Relaxed point defects in ZnMgS2 (F-43m)

Each is one defect in a periodic cell, named by the atoms that it adds and removes. Nearby atoms may have rearranged, and its site needn't be the most stable one. Unless it was free, the lattice is the bulk crystal's, which may come from another functional.

P in place of one S atom (Mg16PS31Zn16, charge +1), relaxed in r2SCAN:
64
Lattice="0 11.0539 0 -11.0539 0 0 0 0 11.0539" pbc="T T T"
S -8.146 2.819 0.006
S -0.006 5.497 0.019
S -5.515 5.578 0.007
S -2.716 8.322 0.098
P -0.27 0.518 0.519
Zn -9.207 1.188 1.187
Mg -1.484 4.085 1.255
Mg -4.206 1.383 1.384
Zn -6.836 4.171 1.388
Mg -9.753 6.922 1.404
Zn -4.07 6.91 1.389
Mg -6.814 9.62 1.393
Zn -1.446 9.757 1.493
S -0.262 2.102 2.105
S -8.312 5.468 2.744
S -8.144 0.007 2.817
S -5.582 2.807 2.799
S -2.695 5.562 2.768
S -5.441 8.213 2.778
S -0.077 8.325 2.796
S -2.973 10.929 2.828
Mg -1.482 1.252 4.09
Zn -1.396 6.962 4.133
Mg -9.656 9.687 4.149
Zn -6.833 1.397 4.16
Mg -4.112 4.171 4.17
Mg -6.912 6.912 4.152
Zn -4.218 9.603 4.214
Zn -9.392 4.461 4.46
S -0.003 0.016 5.499
S -8.314 2.743 5.466
S -5.544 5.525 5.528
S -0.023 5.55 5.549
S -2.764 8.287 5.501
S -5.513 0.014 5.575
S -2.698 2.766 5.562
S -8.284 8.3 5.612
Mg -9.755 1.405 6.925
Zn -4.071 1.391 6.909
Mg -6.916 4.149 6.913
Zn -9.662 6.915 6.914
Mg -4.169 6.912 6.913
Zn -6.868 9.681 6.901
Mg -1.38 9.708 6.904
Zn -1.393 4.136 6.952
S -5.442 2.779 8.213
S -2.718 0.094 8.318
S -0.082 2.796 8.326
S -2.761 5.5 8.284
S -8.287 5.609 8.299
S -10.99 8.293 8.295
S -5.589 8.308 8.307
S -8.271 11.037 8.255
Zn -9.297 9.362 9.356
Mg -6.813 1.394 9.623
Zn -4.217 4.216 9.601
Mg -9.66 4.148 9.687
Zn -6.878 6.907 9.677
Mg -1.381 6.902 9.712
Mg -4.099 9.677 9.677
Zn -1.449 1.489 9.756
S -2.975 2.827 10.929
S -8.277 8.26 11.035
S -5.532 11.028 11.029

P in place of one S atom (Mg16PS31Zn16, charge +3), relaxed in r2SCAN:
64
Lattice="0 11.0539 0 -11.0539 0 0 0 0 11.0539" pbc="T T T"
S -5.453 5.524 0.005
S -0.027 5.461 0.038
S -2.721 2.328 0.123
S -2.773 8.314 0.07
P -1.091 0.913 0.463
Mg -1.456 4.09 1.319
Zn -6.841 4.217 1.394
Mg -9.796 6.943 1.399
Zn -4.071 6.91 1.411
Mg -6.833 9.551 1.383
Zn -1.733 9.781 1.521
Mg -4.379 1.241 1.577
Zn -9.003 1.579 1.59
S -0.168 2.031 2.077
S -8.322 5.499 2.725
S -0.134 8.465 2.675
S -5.625 2.848 2.822
S -2.694 5.559 2.754
S -5.436 8.197 2.798
S -8.106 11.045 2.843
S -3.046 10.928 3.017
Zn -1.375 7.014 4.05
Mg -9.67 9.67 4.139
Mg -1.47 1.241 4.162
Zn -6.783 1.387 4.217
Mg -4.12 4.199 4.172
Mg -6.896 6.891 4.174
Zn -4.283 9.532 4.335
Zn -9.344 4.5 4.474
S -8.276 2.753 5.432
S -11.024 0.01 5.51
S -2.691 2.798 5.546
S -11.047 5.613 5.488
S -2.746 8.231 5.494
S -5.533 0.011 5.639
S -5.531 5.514 5.567
S -8.285 8.298 5.589
Zn -1.378 4.214 6.832
Mg -9.653 1.38 6.864
Zn -4.04 1.394 6.855
Mg -6.884 4.108 6.927
Zn -9.617 6.909 6.912
Mg -4.145 6.899 6.931
Mg -1.339 9.64 6.855
Zn -6.911 9.665 6.916
S -2.685 0.06 8.245
S -10.994 2.926 8.151
S -5.404 2.713 8.264
S -2.712 5.467 8.31
S -8.231 5.603 8.29
S -10.986 8.246 8.285
S -5.581 8.307 8.295
S -8.292 11.018 8.294
Zn -1.173 1.441 9.236
Zn -9.279 9.28 9.322
Zn -4.351 4.353 9.408
Mg -6.83 1.342 9.658
Mg -9.629 4.219 9.683
Zn -6.841 6.903 9.671
Mg -1.362 6.913 9.741
Mg -4.115 9.69 9.651
S -8.145 2.845 11.046
S -8.276 8.206 11.023
S -5.552 10.983 11.051

P in place of one S atom (Mg16PS31Zn16, charge +2, atomic moments summing to 0.5 μB), loosely relaxed in r2SCAN:
64
Lattice="0 11.0539 0 -11.0539 0 0 0 0 11.0539" pbc="T T T"
S 0 5.504 0.02
S -5.503 5.568 0.004
S -2.722 8.316 0.095
P -0.453 0.555 0.553
Mg -1.497 4.142 1.243
Mg -4.234 1.38 1.391
Zn -9.151 1.468 1.444
Zn -6.831 4.207 1.39
Mg -9.744 6.928 1.401
Zn -4.077 6.909 1.394
Mg -6.826 9.621 1.378
Zn -1.496 9.686 1.552
S -0.284 2.056 2.089
S -8.315 5.472 2.743
S -8.17 0.007 2.823
S -5.604 2.808 2.789
S -2.702 5.566 2.775
S -5.448 8.223 2.769
S -0.075 8.323 2.8
S -2.981 10.941 2.838
Mg -6.901 6.909 4.15
Zn -1.397 6.955 4.142
Mg -1.513 1.219 4.163
Zn -6.823 1.402 4.183
Mg -4.128 4.168 4.162
Zn -4.229 9.589 4.221
Mg -9.663 9.669 4.175
Zn -9.365 4.475 4.476
S -11.052 0.007 5.516
S -8.31 2.74 5.465
S -5.543 5.519 5.526
S -0.007 5.556 5.543
S -2.768 8.281 5.496
S -5.513 0.012 5.574
S -2.715 2.772 5.563
S -8.269 8.297 5.608
Mg -9.733 1.394 6.92
Zn -4.078 1.391 6.91
Mg -6.897 4.136 6.914
Zn -1.394 4.153 6.914
Zn -9.641 6.914 6.912
Mg -4.167 6.899 6.913
Zn -6.859 9.673 6.906
Mg -1.377 9.685 6.906
S -5.441 2.762 8.236
S -2.703 0.093 8.321
S -0.053 2.829 8.288
S -2.755 5.483 8.284
S -8.257 5.613 8.287
S -10.99 8.271 8.287
S -5.571 8.309 8.306
S -8.275 11.023 8.259
Zn -9.279 9.315 9.322
Mg -6.829 1.374 9.627
Zn -1.464 1.586 9.626
Zn -4.216 4.213 9.595
Mg -9.658 4.197 9.658
Zn -6.853 6.909 9.671
Mg -1.384 6.898 9.707
Mg -4.103 9.681 9.681
S -2.951 2.809 10.942
S -8.167 2.842 11.047
S -8.272 8.252 11.027
S -5.536 11.031 11.032

P in place of one S atom (Mg32PS63Zn32, charge -1), relaxed in r2SCAN:
128
Lattice="-11.0539 0 11.0539 0 11.0539 11.0539 -11.0539 11.0539 0" pbc="T T T"
S -5.525 5.526 0.006
Mg -4.146 4.146 4.146
Mg -6.909 6.91 4.145
Mg -9.677 9.679 4.124
Mg -12.431 12.432 4.124
S -5.526 0.006 5.527
S -11.047 5.526 5.527
S -5.528 5.528 5.527
S -0.005 5.526 5.526
S -5.526 11.048 5.527
S -11.054 11.055 5.525
S -8.293 8.293 5.588
S -13.816 13.816 5.588
Mg -6.908 4.146 6.909
Zn -9.666 6.91 6.91
Mg -4.145 6.909 6.909
Mg -12.433 9.675 6.9
Zn -6.911 9.665 6.911
Zn -15.195 12.441 6.911
Mg -9.673 12.435 6.9
Zn -12.441 15.196 6.912
S -8.291 5.59 8.292
S -10.992 8.291 8.291
S -5.588 8.292 8.293
S -8.292 10.993 8.292
S -13.816 11.116 8.292
S -16.517 13.816 8.291
S -11.115 13.816 8.293
S -13.815 16.521 8.292
Mg -9.677 4.127 9.677
Mg -12.435 6.901 9.673
Zn -6.91 6.91 9.666
Mg -15.208 9.675 9.675
Zn -9.667 9.666 9.667
Mg -4.125 9.678 9.677
Mg -17.983 12.432 9.676
Zn -12.439 12.438 9.669
Mg -6.9 12.435 9.672
Zn -15.194 15.195 9.665
Mg -9.673 15.209 9.674
Mg -12.43 17.985 9.676
S -5.526 5.526 11.047
S -8.29 8.291 10.993
S -13.815 13.816 10.993
S -11.054 5.526 11.054
S -13.817 8.291 11.115
S -16.583 11.055 11.054
S -11.053 11.053 11.054
S -5.526 11.055 11.054
S -19.327 13.836 11.126
S -8.292 13.816 11.115
S -11.053 16.583 11.054
S -13.835 19.327 11.127
Mg -12.431 4.126 12.432
Zn -15.197 6.91 12.442
Mg -9.673 6.901 12.435
Mg -17.983 9.678 12.431
Zn -12.44 9.666 12.441
Mg -6.899 9.674 12.434
Zn -20.773 12.388 12.386
Mg -15.207 12.435 12.435
Zn -9.668 12.438 12.44
Mg -4.124 12.432 12.431
Zn -17.965 15.194 12.433
Mg -12.433 15.209 12.434
Zn -6.911 15.195 12.442
Zn -15.195 17.965 12.431
Mg -9.675 17.985 12.43
Zn -12.386 20.772 12.386
S -13.816 5.59 13.817
S -16.519 8.292 13.815
S -11.115 8.291 13.818
S -13.816 10.993 13.817
S -19.327 11.129 13.834
S -8.291 11.115 13.817
S -22.034 13.834 13.833
S -16.641 13.82 13.822
S -10.992 13.816 13.816
S -5.588 13.816 13.816
S -19.341 16.521 13.82
S -8.292 16.521 13.815
S -13.819 16.643 13.82
S -16.518 19.341 13.819
S -11.127 19.327 13.835
S -13.833 22.035 13.834
Zn -12.441 6.91 15.198
Zn -15.195 9.664 15.196
Mg -9.674 9.675 15.208
Zn -17.965 12.429 15.196
Mg -12.435 12.435 15.208
Zn -6.909 12.44 15.196
Zn -20.728 15.193 15.194
Mg -15.2 15.201 15.201
Zn -9.664 15.195 15.195
Mg -17.961 17.962 15.199
Zn -12.429 17.965 15.195
Zn -15.193 20.729 15.194
S -13.815 8.292 16.52
S -19.34 13.82 16.52
S -8.29 13.815 16.518
S -13.818 19.341 16.519
S -11.054 11.055 16.583
S -13.821 13.82 16.642
S -16.58 16.582 16.581
S -19.341 19.341 16.64
Mg -12.43 9.677 17.984
Zn -15.194 12.429 17.967
Mg -9.675 12.431 17.983
Mg -17.959 15.201 17.961
Zn -12.43 15.193 17.967
Zn -20.728 17.964 17.965
Mg -15.198 17.961 17.961
Zn -17.964 20.726 17.965
S -13.833 11.128 19.328
S -16.518 13.82 19.341
S -11.125 13.834 19.328
S -13.819 16.52 19.342
S -19.34 16.641 19.341
S -22.031 19.326 19.325
S -16.639 19.341 19.342
S -19.324 22.034 19.325
Zn -15.192 15.192 20.73
Zn -17.963 17.963 20.729
Zn -12.385 12.386 20.773
Zn -20.769 20.77 20.771
S -13.832 13.833 22.035
S -19.323 19.326 22.032
P -22.104 22.104 22.105

P in place of one S atom (Mg32PS63Zn32, atomic moments summing to 0.6 μB), relaxed in r2SCAN:
128
Lattice="-11.0539 0 11.0539 0 11.0539 11.0539 -11.0539 11.0539 0" pbc="T T T"
S -5.53 5.528 0.007
Mg -4.146 4.149 4.15
Mg -9.694 9.656 4.142
Mg -12.445 12.411 4.136
Mg -6.907 6.907 4.151
S -5.529 0.004 5.529
S -11.051 5.526 5.527
S -5.523 5.531 5.53
S 0.001 5.527 5.528
S -5.53 11.049 5.525
S -11.056 11.051 5.524
S -8.292 8.293 5.589
S -13.808 13.816 5.582
Mg -6.905 4.151 6.905
Zn -9.669 6.911 6.91
Mg -4.144 6.911 6.912
Mg -12.437 9.672 6.904
Zn -6.913 9.665 6.915
Zn -15.188 12.438 6.907
Mg -9.679 12.429 6.909
Zn -12.442 15.192 6.917
S -8.288 5.594 8.289
S -10.991 8.29 8.289
S -5.588 8.294 8.294
S -8.292 10.991 8.291
S -13.816 11.118 8.291
S -16.5 13.83 8.28
S -11.117 13.816 8.293
S -13.806 16.528 8.294
Mg -9.691 4.153 9.654
Mg -12.439 6.908 9.67
Zn -6.911 6.915 9.667
Mg -15.198 9.673 9.673
Zn -9.669 9.666 9.668
Mg -4.141 9.68 9.68
Mg -17.93 12.441 9.657
Zn -12.439 12.437 9.671
Mg -6.909 12.435 9.675
Zn -15.184 15.2 9.667
Mg -9.678 15.202 9.679
Mg -12.435 17.977 9.692
S -8.29 8.29 10.992
P -0.067 11.039 11.038
S -13.816 13.818 10.992
S -11.056 5.529 11.05
S -5.531 5.523 11.05
S -13.818 8.29 11.119
S -16.577 11.054 11.054
S -11.054 11.054 11.056
S -5.529 11.057 11.057
S -19.324 13.832 11.089
S -8.293 13.818 11.119
S -11.054 16.585 11.059
S -13.845 19.327 11.132
Mg -12.443 4.146 12.416
Zn -15.19 6.907 12.441
Mg -9.679 6.911 12.431
Mg -17.93 9.66 12.441
Zn -12.44 9.668 12.442
Mg -6.907 9.677 12.435
Zn -20.614 12.442 12.438
Mg -15.196 12.433 12.434
Zn -9.67 12.438 12.442
Mg -4.141 12.434 12.436
Zn -17.956 15.201 12.442
Mg -12.434 15.203 12.436
Zn -6.914 15.192 12.445
Zn -15.206 17.958 12.448
Mg -9.682 17.966 12.449
Zn -12.435 20.735 12.425
S -13.809 5.588 13.822
S -16.501 8.282 13.831
S -11.117 8.292 13.821
S -13.817 10.991 13.821
S -19.324 11.094 13.828
S -8.292 11.118 13.821
S -22.04 13.776 13.773
S -16.648 13.812 13.816
S -10.991 13.817 13.82
S -5.589 13.817 13.822
S -19.355 16.508 13.811
S -8.29 16.518 13.822
S -13.824 16.637 13.821
S -16.534 19.336 13.822
S -11.137 19.325 13.831
S -13.846 22.028 13.833
Zn -12.442 6.917 15.2
Zn -15.184 9.664 15.206
Mg -9.68 9.681 15.206
Zn -17.954 12.436 15.207
Mg -12.435 12.436 15.205
Zn -6.914 12.441 15.198
Zn -20.729 15.18 15.183
Mg -15.206 15.198 15.202
Zn -9.667 15.193 15.198
Mg -17.977 17.956 15.204
Zn -12.44 17.956 15.201
Zn -15.207 20.712 15.201
S -13.803 8.297 16.535
S -19.353 13.809 16.509
S -8.291 13.817 16.523
S -13.822 19.339 16.52
S -11.054 11.061 16.589
S -13.824 13.818 16.642
S -16.59 16.579 16.578
S -19.354 19.346 16.651
Mg -12.433 9.697 17.986
Zn -15.205 12.442 17.964
Mg -9.686 12.448 17.974
Mg -17.974 15.202 17.954
Zn -12.441 15.2 17.961
Zn -20.73 17.982 17.986
Mg -15.206 17.959 17.959
Zn -17.957 20.718 17.961
S -13.842 11.133 19.336
S -16.531 13.822 19.339
S -11.138 13.835 19.334
S -13.824 16.521 19.342
S -19.351 16.649 19.347
S -16.646 19.343 19.347
S -19.313 22.064 19.328
S -22.025 19.391 19.395
Zn -12.443 12.437 20.748
Zn -15.208 15.201 20.717
Zn -17.956 17.954 20.724
Zn -20.623 20.761 20.77
S -13.845 13.838 22.037
S -19.311 19.324 22.066
